Relaxed structures from a DFT study of interstitial Co inside the layer in free-standing monolayer 2H-MoSe2

They can include metastable forms and reference structures, such as a clean host or a free molecule. Learned potentials proposed many of the starting structures, and made any amorphous part.

A slab (CoMo36Se72, net moment 1 μB), relaxed in r2SCAN+rVV10:
109
Lattice="19.822 0 0 -9.911 17.1663 0 0 0 19" pbc="T T F"
Se 0.128 1.984 7.735
Se 16.386 1.989 7.736
Se 8.26 16.06 7.736
Se -1.655 4.973 7.787
Se -8.085 16.112 7.787
Se 4.781 16.114 7.789
Se 3.362 1.904 7.892
Se 6.626 1.907 7.934
Se 9.888 1.907 7.934
Se 13.151 1.905 7.893
Se 1.676 4.824 7.893
Se 4.969 4.779 7.934
Se 8.257 4.773 7.945
Se 11.545 4.779 7.934
Se 14.837 4.825 7.894
Se 3.311 7.65 7.934
Se 6.608 7.629 7.945
Se 9.906 7.629 7.945
Se 13.203 7.65 7.934
Se -3.321 7.694 7.922
Se 0.013 7.694 7.922
Se -4.949 10.497 7.939
Se -1.654 10.511 7.94
Se 1.641 10.497 7.939
Se 4.942 10.474 7.934
Se 8.257 10.473 7.935
Se 11.573 10.474 7.934
Se -6.562 13.308 7.922
Se -3.289 13.344 7.94
Se -0.017 13.344 7.941
Se 3.256 13.31 7.923
Se 6.571 13.302 7.894
Se 9.943 13.301 7.894
Se -4.896 16.195 7.922
Se -1.653 16.204 7.939
Se 1.589 16.196 7.923
Co 18.168 0.954 8.789
Mo -1.656 3.152 9.427
Mo -9.663 17.021 9.427
Mo 6.357 17.025 9.43
Mo 1.702 2.893 9.509
Mo 14.81 2.893 9.511
Mo -3.3 5.77 9.547
Mo -0.008 5.769 9.547
Mo 8.257 14.244 9.511
Mo -8.218 14.288 9.547
Mo 4.912 14.289 9.548
Mo -6.573 17.14 9.547
Mo 3.266 17.141 9.548
Mo 6.624 0.001 9.597
Mo 9.89 0.002 9.597
Mo 4.971 2.858 9.58
Mo 8.257 2.865 9.602
Mo 11.543 2.858 9.58
Mo 3.306 5.74 9.58
Mo 6.608 5.725 9.601
Mo 9.905 5.725 9.601
Mo 13.207 5.741 9.58
Mo -4.967 8.601 9.597
Mo -1.654 8.608 9.591
Mo 1.659 8.601 9.597
Mo 4.956 8.583 9.602
Mo 8.257 8.58 9.601
Mo 11.558 8.583 9.602
Mo -6.6 11.429 9.597
Mo -3.302 11.448 9.606
Mo -0.005 11.448 9.606
Mo 3.292 11.429 9.597
Mo 6.593 11.432 9.581
Mo 9.922 11.432 9.581
Mo -4.937 14.295 9.591
Mo -1.653 14.303 9.606
Mo 1.63 14.295 9.591
Se -0.027 1.894 11.015
Se 16.538 1.897 11.02
Se 8.258 16.238 11.021
Se 3.287 1.905 11.201
Se 13.226 1.906 11.202
Se -1.654 4.84 11.244
Se 1.64 4.759 11.201
Se 4.946 4.765 11.243
Se 11.567 4.766 11.243
Se 14.873 4.76 11.202
Se -3.311 7.643 11.239
Se 0.004 7.642 11.239
Se 8.257 10.499 11.244
Se -6.602 13.342 11.239
Se 3.295 13.343 11.239
Se 6.61 13.365 11.203
Se 9.905 13.365 11.202
Se -8.201 16.179 11.244
Se -4.945 16.213 11.239
Se 1.638 16.213 11.239
Se 4.894 16.18 11.246
Se 6.604 1.911 11.256
Se 9.909 1.911 11.256
Se 8.257 4.771 11.262
Se 3.303 7.629 11.256
Se 6.606 7.629 11.262
Se 9.907 7.63 11.262
Se 13.211 7.629 11.256
Se -4.956 10.493 11.265
Se -1.654 10.494 11.265
Se 1.648 10.493 11.265
Se 4.955 10.491 11.256
Se 11.559 10.491 11.256
Se -3.303 13.352 11.265
Se -0.004 13.352 11.265
Se -1.654 16.212 11.265

A slab (CoMo36Se72, net moment 1 μB), relaxed in rev-vdW-DF2:
109
Lattice="19.8217 0 0 -9.9108 17.1661 0 0 0 19" pbc="T T F"
Se 0.089 2.009 7.731
Se 16.432 1.957 7.709
Se -1.64 4.976 7.742
Se 4.781 16.098 7.742
Se 8.215 16.084 7.731
Se 13.171 1.895 7.842
Se 14.856 4.812 7.842
Se -8.133 16.14 7.789
Se 3.353 1.899 7.864
Se 6.625 1.905 7.889
Se 9.896 1.904 7.882
Se 1.677 4.815 7.861
Se 4.971 4.773 7.887
Se 8.264 4.768 7.891
Se 11.557 4.771 7.882
Se 3.315 7.646 7.883
Se 6.614 7.626 7.893
Se 9.913 7.625 7.891
Se 13.21 7.643 7.881
Se -3.316 7.693 7.871
Se 0.018 7.697 7.87
Se -4.952 10.501 7.889
Se -1.656 10.513 7.887
Se 1.642 10.496 7.886
Se 4.947 10.473 7.883
Se 8.263 10.474 7.888
Se 11.573 10.476 7.889
Se -6.579 13.323 7.89
Se -3.299 13.349 7.894
Se -0.022 13.344 7.887
Se 3.254 13.302 7.87
Se 6.579 13.307 7.861
Se 9.942 13.313 7.864
Se -4.916 16.202 7.89
Se -1.659 16.204 7.889
Se 1.591 16.191 7.871
Co 18.187 0.944 8.889
Mo -1.619 3.175 9.421
Mo 6.352 16.98 9.421
Mo 1.708 2.885 9.506
Mo 11.557 2.85 9.543
Mo 14.833 2.88 9.473
Mo 3.314 5.742 9.55
Mo 13.221 5.732 9.543
Mo -3.291 5.768 9.514
Mo -0.004 5.784 9.522
Mo 6.595 11.425 9.55
Mo 8.266 14.245 9.506
Mo -8.231 14.292 9.547
Mo 4.9 14.277 9.522
Mo -9.674 17.029 9.495
Mo -6.582 17.148 9.547
Mo 3.27 17.132 9.514
Mo 6.623 0.001 9.568
Mo 9.891 -0.001 9.559
Mo 4.973 2.857 9.555
Mo 8.265 2.863 9.566
Mo 6.616 5.721 9.565
Mo 9.915 5.72 9.562
Mo -4.964 8.601 9.559
Mo -1.649 8.611 9.554
Mo 1.663 8.603 9.561
Mo 4.96 8.58 9.565
Mo 8.264 8.576 9.565
Mo 11.564 8.577 9.566
Mo -6.601 11.43 9.568
Mo -3.304 11.449 9.571
Mo -0.006 11.448 9.568
Mo 3.292 11.424 9.561
Mo 9.923 11.43 9.555
Mo -4.942 14.298 9.568
Mo -1.656 14.303 9.571
Mo 1.629 14.289 9.555
Se 16.578 1.872 10.981
Se -0.005 1.922 11.069
Se 8.244 16.21 11.069
Se 3.302 1.913 11.211
Se 6.615 1.912 11.24
Se 9.919 1.908 11.233
Se 13.241 1.898 11.181
Se 14.888 4.75 11.181
Se 1.649 4.773 11.192
Se 4.955 4.769 11.228
Se 8.267 4.769 11.239
Se 11.578 4.759 11.219
Se -1.645 4.865 11.245
Se -3.308 7.646 11.217
Se 3.308 7.632 11.237
Se 6.613 7.626 11.239
Se 9.914 7.623 11.239
Se 13.219 7.622 11.233
Se 0.009 7.657 11.224
Se -4.954 10.49 11.246
Se -1.654 10.497 11.244
Se 1.647 10.493 11.243
Se 4.955 10.485 11.237
Se 8.258 10.49 11.228
Se 11.563 10.482 11.24
Se -6.599 13.336 11.235
Se -0.006 13.35 11.244
Se 3.284 13.33 11.225
Se 9.906 13.35 11.211
Se -3.302 13.35 11.249
Se 6.602 13.352 11.192
Se -4.938 16.213 11.235
Se -1.651 16.211 11.246
Se 1.635 16.208 11.217
Se 4.875 16.158 11.245
Se -8.183 16.169 11.291

A slab (CoMo36Se72, charge -1), relaxed in rev-vdW-DF2:
109
Lattice="19.8217 0 0 -9.9108 17.1661 0 0 0 19" pbc="T T F"
Se 6.605 1.906 7.715
Se 9.913 1.905 7.715
Se -1.651 4.825 7.719
Se 4.946 4.762 7.727
Se 8.259 4.768 7.711
Se 11.572 4.762 7.726
Se -3.306 7.64 7.727
Se 0.003 7.64 7.727
Se 3.302 7.627 7.715
Se 6.608 7.628 7.712
Se 9.911 7.628 7.711
Se 13.217 7.627 7.714
Se -4.952 10.491 7.706
Se -1.651 10.493 7.705
Se 1.649 10.491 7.707
Se 4.956 10.492 7.715
Se 8.259 10.5 7.726
Se 11.562 10.492 7.715
Se -6.599 13.343 7.727
Se -3.301 13.349 7.705
Se -0.003 13.349 7.705
Se 3.295 13.342 7.727
Se -8.208 16.182 7.719
Se -4.944 16.208 7.727
Se -1.652 16.208 7.707
Se 1.641 16.208 7.727
Se 4.905 16.182 7.719
Se 3.285 1.901 7.766
Se 13.233 1.901 7.765
Se 1.638 4.754 7.766
Se 14.881 4.754 7.765
Se 6.612 13.369 7.766
Se 9.907 13.369 7.766
Se -0.021 1.893 7.918
Se 16.54 1.893 7.917
Se 8.259 16.237 7.918
Mo 4.971 2.854 9.403
Mo 8.259 2.859 9.384
Mo 11.548 2.854 9.402
Mo 3.306 5.737 9.403
Mo 6.609 5.722 9.385
Mo 9.91 5.722 9.385
Mo 13.212 5.737 9.402
Mo -3.295 5.768 9.43
Mo -0.009 5.768 9.431
Mo -4.96 8.598 9.387
Mo -1.652 8.606 9.392
Mo 1.657 8.598 9.388
Mo 4.955 8.582 9.384
Mo 8.259 8.58 9.385
Mo 11.564 8.582 9.383
Mo -6.596 11.431 9.388
Mo -3.299 11.446 9.379
Mo -0.004 11.446 9.38
Mo 3.293 11.431 9.388
Mo 6.595 11.433 9.403
Mo 9.923 11.433 9.402
Mo -8.214 14.288 9.43
Mo -4.934 14.292 9.393
Mo -1.652 14.299 9.38
Mo 1.631 14.292 9.393
Mo 4.91 14.288 9.431
Mo -6.57 17.134 9.431
Mo 3.267 17.134 9.43
Mo -3.287 17.162 9.388
Mo -0.016 17.162 9.388
Mo 1.691 2.882 9.469
Mo 14.828 2.882 9.467
Mo -1.652 3.098 9.547
Mo 8.26 14.259 9.468
Mo -9.705 17.047 9.547
Mo 6.402 17.046 9.546
Co 18.172 0.95 10.272
Se 3.355 1.896 11.099
Se 6.625 1.903 11.064
Se 9.894 1.903 11.064
Se 13.164 1.896 11.098
Se 1.669 4.817 11.098
Se 4.966 4.773 11.065
Se 8.259 4.768 11.055
Se 11.553 4.773 11.064
Se 14.85 4.816 11.097
Se 3.309 7.645 11.065
Se 6.608 7.628 11.055
Se 9.91 7.628 11.054
Se 13.209 7.645 11.064
Se -3.313 7.685 11.077
Se 0.01 7.685 11.077
Se -4.946 10.495 11.06
Se -1.652 10.507 11.06
Se 1.643 10.495 11.061
Se 4.944 10.477 11.065
Se 8.259 10.478 11.065
Se 11.575 10.476 11.064
Se -6.563 13.313 11.077
Se -3.288 13.342 11.06
Se -0.015 13.342 11.06
Se 3.259 13.313 11.077
Se 6.573 13.311 11.098
Se 9.946 13.311 11.098
Se -4.901 16.191 11.077
Se -1.651 16.201 11.06
Se 1.598 16.192 11.077
Se -1.652 4.941 11.191
Se -8.109 16.125 11.191
Se 4.805 16.125 11.191
Se 0.139 1.99 11.294
Se 16.38 1.989 11.292
Se 8.258 16.047 11.295
